Relaxed structures from a DFT study of Ga on Al's site at the antiphase boundary on (112) in NiAl (Pm-3m)

They can include metastable forms and reference structures, such as a clean host or a free molecule. Learned potentials proposed many of the starting structures, and made any amorphous part.

A guest at one site (Al83GaNi84), relaxed in r2SCAN:
168
Lattice="8.1003 0 0 0 9.9208 0 -2.0251 -2.4997 24.6949" pbc="T T T"
Al 2.025 0.838 0.509
Al 6.075 0.838 0.509
Ni 2.025 3.319 0.513
Ni 6.075 3.319 0.513
Al 2.025 5.799 0.509
Al 6.075 5.799 0.509
Ni 2.025 8.28 0.513
Ni 6.075 8.28 0.513
Ni 0 1.663 1.679
Ni 4.05 1.663 1.679
Al 0 4.143 1.679
Al 4.05 4.144 1.678
Ni 0 6.623 1.678
Ni 4.05 6.623 1.678
Al 0 9.104 1.679
Al 4.05 9.104 1.679
Al 2.025 2.489 2.848
Al 6.076 2.489 2.848
Ni 2.025 4.97 2.849
Ni 6.075 4.97 2.849
Al 2.025 7.45 2.847
Al 6.076 7.45 2.847
Ni 2.025 0.01 2.85
Ni 6.076 0.01 2.85
Al 0 0.835 4.02
Al 4.05 0.836 4.02
Ni 0 3.312 4.013
Ni 4.05 3.312 4.012
Al 0 5.796 4.018
Al 4.05 5.796 4.018
Ni 0 8.272 4.014
Ni 4.05 8.273 4.013
Ni 2.026 1.668 5.19
Ni 6.076 1.668 5.19
Al 2.025 4.148 5.183
Al 6.076 4.148 5.183
Ni 2.026 6.628 5.188
Ni 6.076 6.628 5.188
Al 2.025 9.108 5.185
Al 6.076 9.108 5.185
Ni 0 0.017 6.361
Ni 4.051 0.018 6.36
Al 0 2.49 6.365
Al 4.05 2.492 6.363
Ni 0 4.977 6.358
Ni 4.051 4.98 6.357
Al 0 7.451 6.363
Al 4.051 7.453 6.363
Al 2.025 0.846 7.526
Al 6.075 0.846 7.526
Ni 2.026 3.33 7.506
Ni 6.075 3.33 7.506
Al 2.025 5.807 7.523
Al 6.076 5.807 7.523
Ni 2.025 8.289 7.51
Ni 6.076 8.289 7.51
Al 0 -0.848 8.699
Al 4.05 -0.841 8.705
Ni 4.05 1.648 8.733
Ni 0 1.65 8.73
Al 0 4.115 8.7
Al 4.05 4.12 8.698
Ni 0 6.607 8.735
Ni 4.05 6.611 8.73
Ni 2.033 0.053 9.815
Ni 6.068 0.052 9.814
Al 2.033 2.57 9.835
Al 6.068 2.569 9.835
Ni 2.027 5.011 9.81
Ni 6.074 5.011 9.81
Al 2.026 7.52 9.841
Al 6.075 7.519 9.841
Ga 0 0.632 10.991
Al 4.05 0.664 10.998
Al 0 5.607 10.988
Al 4.05 5.624 10.988
Ni 0 3.11 11.108
Ni 4.051 3.133 11.107
Ni 0 8.069 11.115
Ni 4.051 8.088 11.102
Ni 2.044 -0.679 12.283
Ni 6.057 -0.678 12.282
Ni 2.02 4.293 12.269
Ni 6.08 4.293 12.269
Al 2.007 1.801 12.382
Al 6.093 1.802 12.382
Al 2.02 6.761 12.386
Al 6.08 6.761 12.386
Al 0 -0.066 13.527
Al 4.05 -0.075 13.545
Al 0 4.894 13.543
Al 4.05 4.882 13.533
Ni 4.05 2.432 13.551
Ni 0 2.461 13.586
Ni 0 7.409 13.569
Ni 4.05 7.397 13.557
Ni 2.02 0.833 14.641
Ni 6.08 0.833 14.64
Ni 2.028 5.792 14.647
Ni 6.072 5.793 14.647
Al 2.029 3.325 14.675
Al 6.071 3.325 14.675
Al 2.026 8.284 14.676
Al 6.074 8.285 14.676
Al 4.05 1.637 15.847
Ni 0 -0.845 15.865
Ni 4.05 -0.846 15.871
Al 0 1.637 15.856
Ni 0 4.115 15.871
Ni 4.05 4.115 15.867
Al 0 6.598 15.852
Al 4.05 6.598 15.85
Al 2.024 -0.008 17.013
Al 6.075 -0.008 17.013
Ni 2.027 2.465 17.018
Ni 6.073 2.465 17.018
Al 2.025 4.952 17.014
Al 6.074 4.952 17.014
Ni 2.025 7.426 17.018
Ni 6.074 7.426 17.018
Al 0 -1.665 18.192
Al 4.05 -1.664 18.194
Ni 0 0.815 18.188
Ni 4.05 0.816 18.186
Al 0 3.295 18.194
Al 4.05 3.296 18.193
Ni 0 5.775 18.185
Ni 4.05 5.777 18.188
Ni 2.024 -0.828 19.364
Ni 6.075 -0.828 19.363
Al 2.025 1.648 19.358
Al 6.075 1.648 19.358
Ni 2.025 4.132 19.364
Ni 6.075 4.132 19.364
Al 2.024 6.608 19.358
Al 6.075 6.608 19.358
Al 0 -0.006 20.529
Al 4.05 -0.005 20.529
Ni 0 2.474 20.527
Ni 4.05 2.474 20.527
Al 0 4.955 20.529
Al 4.05 4.955 20.529
Ni 0 7.434 20.527
Ni 4.05 7.434 20.527
Al 2.025 -1.66 21.698
Al 6.075 -1.66 21.698
Ni 2.025 0.821 21.698
Ni 6.075 0.821 21.698
Al 2.025 3.3 21.698
Al 6.075 3.3 21.698
Ni 2.025 5.781 21.698
Ni 6.075 5.781 21.698
Ni 0 -0.835 22.865
Ni 4.05 -0.836 22.864
Al 0 1.645 22.868
Al 4.05 1.645 22.868
Ni 0 4.125 22.864
Ni 4.05 4.125 22.864
Al 0 6.606 22.868
Al 4.05 6.606 22.868
Al 2.025 -0.008 24.036
Al 6.075 -0.008 24.036
Ni 2.025 2.472 24.035
Ni 6.075 2.472 24.036
Al 2.025 4.952 24.036
Al 6.075 4.952 24.036
Ni 2.025 7.433 24.036
Ni 6.075 7.432 24.036

A guest at one site (Al83GaNi84), relaxed in r2SCAN:
168
Lattice="8.1003 0 0 0 9.9208 0 -2.0251 -2.4997 24.6949" pbc="T T T"
Al 2.025 0.836 0.509
Al 6.075 0.836 0.509
Ni 2.025 3.317 0.513
Ni 6.075 3.317 0.513
Al 2.025 5.797 0.509
Al 6.075 5.797 0.509
Ni 2.025 8.278 0.513
Ni 6.075 8.278 0.513
Ni 0 1.66 1.678
Ni 4.05 1.66 1.678
Al 0 4.141 1.678
Al 4.05 4.141 1.678
Ni 0 6.621 1.678
Ni 4.05 6.62 1.678
Al 0 9.101 1.678
Al 4.05 9.102 1.678
Ni 2.025 0.007 2.85
Ni 6.075 0.006 2.85
Al 2.025 2.486 2.847
Al 6.076 2.486 2.847
Ni 2.025 4.967 2.849
Ni 6.075 4.967 2.849
Al 2.025 7.446 2.847
Al 6.076 7.446 2.847
Al 0 0.832 4.018
Al 4.051 0.832 4.018
Ni 0 3.308 4.012
Ni 4.051 3.308 4.012
Al 0 5.793 4.018
Al 4.051 5.793 4.018
Ni 0 8.269 4.012
Ni 4.051 8.269 4.012
Ni 2.026 1.663 5.188
Ni 6.076 1.663 5.189
Al 2.026 4.144 5.183
Al 6.076 4.144 5.183
Ni 2.026 6.624 5.188
Ni 6.076 6.624 5.189
Al 2.025 9.103 5.182
Al 6.076 9.104 5.184
Ni 0 0.013 6.358
Ni 4.051 0.013 6.358
Al 0 2.487 6.362
Al 4.051 2.487 6.362
Ni 0.001 4.974 6.357
Ni 4.05 4.974 6.357
Al 0 7.448 6.363
Al 4.051 7.448 6.363
Al 2.025 0.836 7.518
Al 6.075 0.843 7.526
Ni 2.026 3.325 7.498
Ni 6.076 3.324 7.509
Al 2.025 5.802 7.526
Al 6.075 5.804 7.524
Ni 2.025 8.284 7.508
Ni 6.076 8.286 7.509
Al 0.001 -0.848 8.701
Al 4.05 -0.848 8.701
Ni -0.002 1.642 8.731
Ni 4.052 1.642 8.731
Al -0.003 4.117 8.697
Al 4.054 4.117 8.697
Ni 0.001 6.605 8.732
Ni 4.05 6.605 8.732
Ni 2.025 0.042 9.816
Ni 6.075 0.038 9.809
Ga 2.026 2.559 9.837
Al 6.076 2.554 9.841
Ni 2.025 5.002 9.817
Ni 6.075 5.001 9.811
Al 2.025 7.515 9.839
Al 6.075 7.513 9.839
Al -0.011 0.655 10.995
Al 4.062 0.655 10.995
Al -0.001 5.626 10.991
Al 4.051 5.627 10.991
Ni 0.003 3.132 11.106
Ni 4.047 3.133 11.106
Ni 0 8.092 11.108
Ni 4.05 8.092 11.108
Ni 6.075 -0.655 12.273
Ni 2.025 -0.648 12.272
Ni 2.025 4.321 12.289
Ni 6.075 4.303 12.264
Al 2.025 1.821 12.371
Al 6.075 1.816 12.391
Al 2.025 6.781 12.389
Al 6.075 6.774 12.389
Al 0 -0.071 13.541
Al 4.05 -0.072 13.541
Al -0.004 4.89 13.54
Al 4.053 4.889 13.54
Ni 0.004 2.44 13.562
Ni 4.046 2.44 13.562
Ni -0.001 7.404 13.566
Ni 4.051 7.403 13.565
Ni 2.025 0.84 14.642
Ni 6.075 0.837 14.647
Ni 2.025 5.8 14.648
Ni 6.075 5.796 14.647
Al 2.025 3.329 14.675
Al 6.075 3.327 14.676
Al 2.025 8.291 14.676
Al 6.075 8.288 14.678
Ni -0.001 -0.843 15.87
Ni 4.05 -0.843 15.87
Al 0 1.641 15.851
Al 4.05 1.641 15.851
Ni -0.001 4.117 15.869
Ni 4.05 4.117 15.869
Al -0.001 6.601 15.853
Al 4.051 6.601 15.853
Al 2.025 -0.006 17.013
Al 6.075 -0.006 17.015
Ni 2.025 2.468 17.018
Ni 6.075 2.467 17.019
Al 2.025 4.954 17.015
Al 6.075 4.954 17.015
Ni 2.025 7.428 17.018
Ni 6.075 7.427 17.021
Al 0 -1.663 18.194
Al 4.049 -1.663 18.194
Ni 0 0.817 18.187
Ni 4.049 0.817 18.187
Al 0 3.297 18.194
Al 4.05 3.297 18.193
Ni -0.001 5.778 18.189
Ni 4.05 5.778 18.188
Ni 2.025 -0.827 19.364
Ni 6.075 -0.828 19.365
Al 2.025 1.649 19.358
Al 6.075 1.648 19.358
Ni 2.025 4.133 19.364
Ni 6.075 4.132 19.365
Al 2.025 6.609 19.358
Al 6.075 6.609 19.359
Al 0 -0.005 20.529
Al 4.05 -0.005 20.529
Ni 0 2.474 20.527
Ni 4.05 2.474 20.527
Al 0 4.955 20.529
Al 4.05 4.955 20.53
Ni 0 7.435 20.527
Ni 4.05 7.435 20.527
Al 2.025 -1.66 21.698
Al 6.075 -1.66 21.698
Ni 2.025 0.821 21.699
Ni 6.075 0.82 21.698
Al 2.025 3.3 21.698
Al 6.075 3.3 21.698
Ni 2.025 5.781 21.699
Ni 6.075 5.781 21.699
Ni 0 -0.836 22.864
Ni 4.05 -0.836 22.864
Al 0 1.644 22.868
Al 4.05 1.644 22.868
Ni 0 4.124 22.864
Ni 4.05 4.124 22.864
Al 0 6.605 22.868
Al 4.05 6.605 22.868
Al 2.025 -0.009 24.036
Al 6.075 -0.009 24.036
Ni 2.025 2.471 24.036
Ni 6.075 2.471 24.036
Al 2.025 4.951 24.036
Al 6.075 4.951 24.036
Ni 2.025 7.431 24.036
Ni 6.075 7.431 24.036

A guest at one site (Al83GaNi84), relaxed in r2SCAN:
168
Lattice="8.1003 0 0 0 9.9208 0 -2.0251 -2.4997 24.6949" pbc="T T T"
Al 2.025 0.838 0.509
Al 6.075 0.838 0.509
Ni 2.025 3.318 0.512
Ni 6.075 3.319 0.512
Al 2.025 5.798 0.509
Al 6.075 5.798 0.509
Ni 2.025 8.279 0.513
Ni 6.075 8.279 0.513
Ni 0 1.662 1.679
Ni 4.05 1.663 1.678
Al 0 4.143 1.678
Al 4.05 4.144 1.678
Ni 0 6.623 1.678
Ni 4.05 6.623 1.678
Al 0 9.104 1.679
Al 4.05 9.104 1.679
Al 2.025 2.489 2.847
Al 6.076 2.489 2.847
Ni 2.025 4.97 2.849
Ni 6.075 4.97 2.849
Al 2.026 7.45 2.848
Al 6.075 7.45 2.848
Ni 2.025 0.01 2.85
Ni 6.076 0.01 2.85
Al 0 0.835 4.022
Al 4.05 0.836 4.018
Ni 0 3.312 4.013
Ni 4.05 3.313 4.011
Al 0 5.795 4.018
Al 4.05 5.797 4.019
Ni 0 8.272 4.013
Ni 4.051 8.273 4.014
Ni 2.026 1.669 5.188
Ni 6.075 1.669 5.188
Al 2.026 4.149 5.184
Al 6.075 4.149 5.184
Ni 2.026 6.629 5.19
Ni 6.076 6.629 5.19
Al 2.025 9.109 5.184
Al 6.076 9.109 5.184
Ni 0 0.019 6.361
Ni 4.051 0.02 6.357
Al 0 2.493 6.363
Al 4.05 2.496 6.36
Ni 0 4.978 6.359
Ni 4.051 4.982 6.359
Al 0 7.448 6.358
Al 4.05 7.455 6.366
Al 2.032 0.854 7.52
Al 6.069 0.854 7.52
Ni 2.026 3.331 7.509
Ni 6.075 3.331 7.509
Al 2.025 5.808 7.526
Al 6.075 5.808 7.526
Ni 2.027 8.291 7.51
Ni 6.075 8.291 7.51
Ga 0 -0.848 8.713
Al 4.05 -0.841 8.701
Ni 0 1.652 8.731
Ni 4.05 1.652 8.73
Al 0 4.117 8.702
Al 4.05 4.12 8.702
Ni 0 6.604 8.736
Ni 4.05 6.612 8.733
Ni 2.03 0.052 9.81
Ni 6.07 0.051 9.809
Al 2.026 2.561 9.841
Al 6.075 2.561 9.841
Ni 2.026 5.008 9.813
Ni 6.074 5.008 9.813
Al 2.03 7.518 9.846
Al 6.071 7.518 9.846
Al 0 0.661 10.993
Al 4.05 0.67 10.987
Al 0 5.618 10.991
Al 4.05 5.629 10.991
Ni 0 3.128 11.108
Ni 4.05 3.138 11.108
Ni 0 8.08 11.123
Ni 4.05 8.099 11.111
Ni 2.022 -0.657 12.265
Ni 6.078 -0.657 12.265
Ni 2.024 4.302 12.27
Ni 6.076 4.302 12.27
Al 2.023 1.811 12.386
Al 6.077 1.811 12.387
Al 2.023 6.77 12.389
Al 6.078 6.771 12.389
Al 0 -0.078 13.538
Al 4.05 -0.08 13.533
Al 0 4.883 13.539
Al 4.05 4.881 13.536
Ni 0 2.436 13.565
Ni 4.05 2.433 13.56
Ni 0 7.395 13.569
Ni 4.05 7.393 13.563
Ni 2.026 0.831 14.644
Ni 6.074 0.831 14.644
Ni 2.025 5.791 14.646
Ni 6.075 5.791 14.646
Al 2.025 3.323 14.675
Al 6.074 3.323 14.675
Al 2.026 8.284 14.675
Al 6.074 8.284 14.675
Ni 0 -0.849 15.867
Ni 4.05 -0.847 15.866
Al 0 1.634 15.851
Al 4.05 1.635 15.85
Ni 0 4.111 15.868
Ni 4.05 4.113 15.867
Al 0 6.594 15.854
Al 4.05 6.595 15.852
Al 2.025 -0.011 17.013
Al 6.075 -0.011 17.013
Ni 2.025 2.463 17.018
Ni 6.075 2.463 17.018
Al 2.025 4.949 17.014
Al 6.075 4.949 17.014
Ni 2.025 7.423 17.018
Ni 6.075 7.423 17.018
Al 0 -1.667 18.193
Al 4.05 -1.666 18.192
Ni 0 0.813 18.187
Ni 4.05 0.814 18.187
Al 0 3.293 18.193
Al 4.05 3.294 18.192
Ni 0 5.773 18.188
Ni 4.05 5.774 18.188
Ni 2.025 -0.83 19.364
Ni 6.075 -0.83 19.364
Al 2.025 1.646 19.358
Al 6.075 1.646 19.358
Ni 2.025 4.13 19.364
Ni 6.075 4.13 19.364
Al 2.025 6.606 19.358
Al 6.075 6.606 19.358
Al 0 -0.007 20.529
Al 4.05 -0.007 20.529
Ni 0 2.472 20.527
Ni 4.05 2.472 20.527
Al 0 4.953 20.529
Al 4.05 4.953 20.529
Ni 0 7.432 20.527
Ni 4.05 7.433 20.527
Al 2.025 -1.662 21.698
Al 6.075 -1.662 21.698
Ni 2.025 0.819 21.698
Ni 6.075 0.819 21.698
Al 2.025 3.299 21.698
Al 6.075 3.299 21.698
Ni 2.025 5.78 21.698
Ni 6.075 5.78 21.698
Ni 0 -0.837 22.864
Ni 4.051 -0.837 22.864
Al 0 1.644 22.868
Al 4.05 1.644 22.868
Ni 0 4.124 22.864
Ni 4.05 4.124 22.864
Al 0 6.604 22.868
Al 4.05 6.604 22.868
Al 2.025 -0.009 24.036
Al 6.075 -0.009 24.036
Ni 2.025 2.471 24.035
Ni 6.075 2.471 24.036
Al 2.025 4.952 24.036
Al 6.075 4.951 24.036
Ni 2.025 7.432 24.036
Ni 6.075 7.432 24.036

A guest at one site (Al83GaNi84), relaxed in r2SCAN:
168
Lattice="8.1003 0 0 0 9.9208 0 -2.0251 -2.4997 24.6949" pbc="T T T"
Ga 2.025 0.837 0.509
Al 6.075 0.837 0.509
Ni 2.025 3.32 0.513
Ni 6.075 3.318 0.512
Al 2.025 5.797 0.509
Al 6.075 5.797 0.509
Ni 2.025 8.276 0.513
Ni 6.075 8.278 0.513
Ni -0.001 1.661 1.679
Ni 4.051 1.661 1.679
Al 0 4.142 1.679
Al 4.051 4.142 1.679
Ni 0 6.62 1.679
Ni 4.05 6.62 1.679
Al -0.006 9.096 1.683
Al 4.057 9.096 1.683
Al 6.076 2.485 2.846
Al 2.025 7.447 2.848
Al 6.076 7.444 2.85
Ni 2.025 0.007 2.851
Ni 6.076 0.006 2.851
Al 2.025 2.492 2.856
Ni 2.025 4.968 2.851
Ni 6.076 4.966 2.85
Al 0 0.833 4.02
Al 4.051 0.833 4.02
Ni 0 3.309 4.014
Ni 4.051 3.309 4.014
Al 0 5.793 4.02
Al 4.051 5.793 4.02
Ni 0 8.269 4.014
Ni 4.051 8.269 4.014
Ni 2.026 1.665 5.19
Ni 6.076 1.665 5.189
Al 2.026 4.146 5.186
Al 6.076 4.145 5.185
Ni 2.026 6.626 5.19
Ni 6.076 6.625 5.191
Al 2.026 9.106 5.182
Al 6.076 9.105 5.185
Ni 0.001 0.015 6.359
Ni 4.05 0.015 6.359
Al 0 2.489 6.364
Al 4.051 2.489 6.364
Ni 0 4.975 6.36
Ni 4.051 4.975 6.36
Al 0 7.449 6.364
Al 4.051 7.449 6.364
Al 2.025 0.843 7.526
Al 6.075 0.843 7.526
Ni 2.026 3.326 7.51
Ni 6.076 3.326 7.51
Al 2.025 5.803 7.526
Al 6.076 5.803 7.526
Ni 2.026 8.286 7.509
Ni 6.076 8.286 7.51
Al 0 -0.846 8.702
Al 4.051 -0.846 8.702
Ni 0 1.646 8.731
Ni 4.05 1.646 8.732
Al 0 4.115 8.703
Al 4.051 4.115 8.703
Ni 0 6.607 8.732
Ni 4.051 6.606 8.732
Ni 2.025 0.042 9.814
Ni 6.075 0.042 9.815
Al 2.025 2.555 9.84
Al 6.076 2.555 9.84
Ni 2.025 5.003 9.814
Ni 6.076 5.003 9.815
Al 2.025 7.515 9.84
Al 6.076 7.515 9.841
Al 0 0.668 10.99
Al 4.05 0.667 10.99
Al 0 5.628 10.99
Al 4.05 5.628 10.99
Ni 0 3.136 11.106
Ni 4.05 3.136 11.106
Ni 0 8.097 11.106
Ni 4.05 8.097 11.106
Ni 2.025 -0.655 12.271
Ni 6.075 -0.656 12.271
Ni 2.025 4.306 12.271
Ni 6.075 4.305 12.271
Al 2.025 1.814 12.387
Al 6.075 1.813 12.387
Al 2.025 6.774 12.387
Al 6.075 6.774 12.387
Al 0 -0.074 13.537
Al 4.05 -0.074 13.537
Al 0 4.887 13.537
Al 4.05 4.887 13.537
Ni 0 2.439 13.562
Ni 4.05 2.439 13.563
Ni 0 7.399 13.562
Ni 4.05 7.399 13.562
Ni 2.025 0.835 14.646
Ni 6.075 0.835 14.646
Ni 2.025 5.796 14.645
Ni 6.075 5.796 14.646
Al 2.025 3.327 14.674
Al 6.075 3.327 14.674
Al 2.025 8.287 14.674
Al 6.075 8.287 14.675
Ni 0 -0.844 15.867
Ni 4.05 -0.844 15.867
Al 0 1.639 15.851
Al 4.05 1.639 15.851
Ni -0.001 4.116 15.867
Ni 4.05 4.116 15.867
Al 0 6.599 15.851
Al 4.05 6.599 15.851
Al 2.025 -0.008 17.014
Al 6.075 -0.008 17.014
Ni 2.024 2.466 17.017
Ni 6.075 2.466 17.017
Al 2.025 4.953 17.013
Al 6.075 4.953 17.013
Ni 2.024 7.427 17.017
Ni 6.075 7.427 17.017
Al 0 -1.664 18.192
Al 4.05 -1.664 18.193
Ni -0.001 0.816 18.187
Ni 4.05 0.816 18.187
Al 0 3.296 18.192
Al 4.05 3.297 18.192
Ni 0 5.777 18.187
Ni 4.05 5.777 18.187
Ni 2.024 -0.828 19.364
Ni 6.075 -0.828 19.364
Al 2.025 1.648 19.357
Al 6.075 1.648 19.357
Ni 2.025 4.132 19.363
Ni 6.075 4.132 19.363
Al 2.025 6.609 19.357
Al 6.075 6.609 19.357
Al 0 -0.007 20.53
Al 4.05 -0.005 20.528
Ni 0 2.473 20.526
Ni 4.05 2.474 20.525
Al 0 4.954 20.527
Al 4.05 4.955 20.529
Ni 0 7.433 20.526
Ni 4.05 7.434 20.527
Al 2.025 -1.661 21.697
Al 6.075 -1.661 21.697
Ni 2.025 0.821 21.697
Ni 6.075 0.821 21.697
Al 2.025 3.3 21.698
Al 6.075 3.3 21.698
Ni 2.025 5.781 21.698
Ni 6.075 5.781 21.698
Ni 0 -0.836 22.862
Ni 4.05 -0.836 22.863
Al 0 1.645 22.867
Al 4.05 1.647 22.866
Ni 0 4.123 22.863
Ni 4.05 4.126 22.864
Al 0 6.599 22.86
Al 4.05 6.607 22.87
Al 2.031 -0.004 24.032
Al 6.069 -0.004 24.032
Ni 2.025 2.472 24.036
Ni 6.076 2.472 24.036
Al 2.025 4.951 24.036
Al 6.075 4.951 24.036
Ni 2.026 7.431 24.036
Ni 6.074 7.431 24.035

A guest at one site (Al83GaNi84), relaxed in r2SCAN:
168
Lattice="8.1003 0 0 0 9.9208 0 -2.0251 -2.4997 24.6949" pbc="T T T"
Al 2.019 0.831 0.513
Al 6.082 0.831 0.513
Ni 2.024 3.318 0.513
Ni 6.076 3.318 0.514
Al 2.025 5.798 0.509
Al 6.076 5.798 0.509
Ni 2.025 8.277 0.513
Ni 6.075 8.277 0.513
Ni 0 1.66 1.679
Ni 4.051 1.661 1.68
Al 0 4.14 1.677
Al 4.05 4.148 1.686
Ni 0 6.62 1.679
Ni 4.05 6.622 1.679
Al 0 9.1 1.68
Al 4.05 9.102 1.679
Al 2.025 2.487 2.849
Al 6.076 2.487 2.849
Al 2.025 7.447 2.849
Al 6.076 7.447 2.849
Ni 2.025 0.007 2.851
Ni 6.076 0.007 2.851
Ni 2.025 4.968 2.851
Ni 6.076 4.968 2.851
Al 0 0.834 4.02
Al 4.05 0.835 4.017
Ni 0 3.31 4.013
Ni 4.051 3.311 4.014
Al 0 5.794 4.02
Al 4.05 5.795 4.021
Ni 0 8.27 4.014
Ni 4.051 8.271 4.014
Ni 2.026 1.665 5.19
Ni 6.075 1.665 5.19
Al 2.025 4.146 5.185
Al 6.076 4.146 5.185
Ni 2.026 6.626 5.19
Ni 6.076 6.626 5.19
Al 2.025 9.106 5.185
Al 6.076 9.106 5.185
Ni 0.001 0.015 6.36
Ni 4.051 0.016 6.359
Al 0 2.49 6.363
Al 4.051 2.49 6.363
Ni 0 4.976 6.36
Ni 4.051 4.976 6.36
Al 0 7.45 6.364
Al 4.051 7.45 6.364
Al 2.025 0.843 7.526
Al 6.076 0.843 7.526
Ni 2.026 3.326 7.51
Ni 6.076 3.326 7.51
Al 2.025 5.804 7.526
Al 6.075 5.804 7.526
Ni 2.026 8.287 7.51
Ni 6.076 8.287 7.51
Al 0 -0.845 8.702
Al 4.051 -0.845 8.702
Ni 0 1.647 8.732
Ni 4.05 1.647 8.732
Al 0 4.115 8.703
Al 4.051 4.115 8.703
Ni 0 6.607 8.732
Ni 4.05 6.607 8.732
Ni 2.025 0.043 9.814
Ni 6.075 0.043 9.814
Al 2.025 2.556 9.84
Al 6.076 2.556 9.84
Ni 2.025 5.004 9.815
Ni 6.075 5.004 9.815
Al 2.025 7.516 9.84
Al 6.076 7.516 9.84
Al 0 0.668 10.99
Al 4.05 0.668 10.99
Al 0 5.628 10.99
Al 4.05 5.628 10.99
Ni 0 3.136 11.107
Ni 4.05 3.136 11.107
Ni 0 8.097 11.107
Ni 4.05 8.097 11.107
Ni 2.025 -0.655 12.27
Ni 6.075 -0.655 12.27
Ni 2.025 4.305 12.27
Ni 6.075 4.305 12.27
Al 2.025 1.814 12.387
Al 6.075 1.813 12.387
Al 2.025 6.774 12.387
Al 6.075 6.774 12.387
Al 0 -0.075 13.536
Al 4.05 -0.075 13.536
Al 0 4.886 13.536
Al 4.05 4.886 13.537
Ni 0 2.438 13.563
Ni 4.05 2.438 13.563
Ni 0 7.398 13.562
Ni 4.05 7.398 13.562
Ni 2.025 0.834 14.645
Ni 6.075 0.834 14.645
Ni 2.025 5.795 14.645
Ni 6.075 5.795 14.645
Al 2.025 3.326 14.675
Al 6.075 3.326 14.674
Al 2.025 8.287 14.674
Al 6.075 8.287 14.674
Ni 0 -0.845 15.867
Ni 4.05 -0.845 15.867
Al 0 1.638 15.851
Al 4.05 1.638 15.851
Ni 0 4.115 15.867
Ni 4.05 4.115 15.867
Al 0 6.598 15.851
Al 4.05 6.598 15.851
Al 2.025 -0.009 17.013
Al 6.075 -0.008 17.014
Ni 2.025 2.465 17.018
Ni 6.075 2.466 17.017
Al 2.025 4.952 17.013
Al 6.075 4.952 17.013
Ni 2.025 7.426 17.017
Ni 6.075 7.426 17.017
Al -0.001 -1.664 18.192
Al 4.05 -1.664 18.192
Ni 0 0.816 18.187
Ni 4.049 0.816 18.187
Al 0 3.296 18.192
Al 4.05 3.296 18.192
Ni -0.001 5.776 18.186
Ni 4.05 5.776 18.186
Ni 2.025 -0.829 19.363
Ni 6.075 -0.829 19.364
Al 2.025 1.646 19.359
Al 6.075 1.648 19.357
Ni 2.025 4.131 19.363
Ni 6.075 4.132 19.362
Al 2.025 6.607 19.356
Al 6.075 6.608 19.357
Al -0.001 -0.006 20.528
Al 4.05 -0.006 20.528
Ni 0 2.474 20.526
Ni 4.05 2.474 20.526
Al -0.001 4.955 20.528
Al 4.05 4.955 20.528
Ni -0.001 7.434 20.526
Ni 4.05 7.434 20.526
Al 2.025 -1.666 21.691
Al 6.075 -1.659 21.7
Ni 2.025 0.82 21.697
Ni 6.075 0.821 21.697
Al 2.025 3.3 21.698
Al 6.075 3.302 21.696
Ni 2.025 5.78 21.698
Ni 6.075 5.782 21.698
Ni -0.001 -0.837 22.863
Ni 4.051 -0.837 22.863
Al -0.006 1.65 22.864
Al 4.056 1.65 22.864
Ni 0.001 4.125 22.864
Ni 4.05 4.125 22.864
Al 0 6.604 22.868
Al 4.05 6.604 22.868
Ga 2.025 -0.009 24.036
Al 6.075 -0.009 24.036
Ni 2.025 2.473 24.036
Ni 6.075 2.471 24.035
Al 2.025 4.951 24.036
Al 6.075 4.951 24.036
Ni 2.025 7.429 24.036
Ni 6.075 7.431 24.036
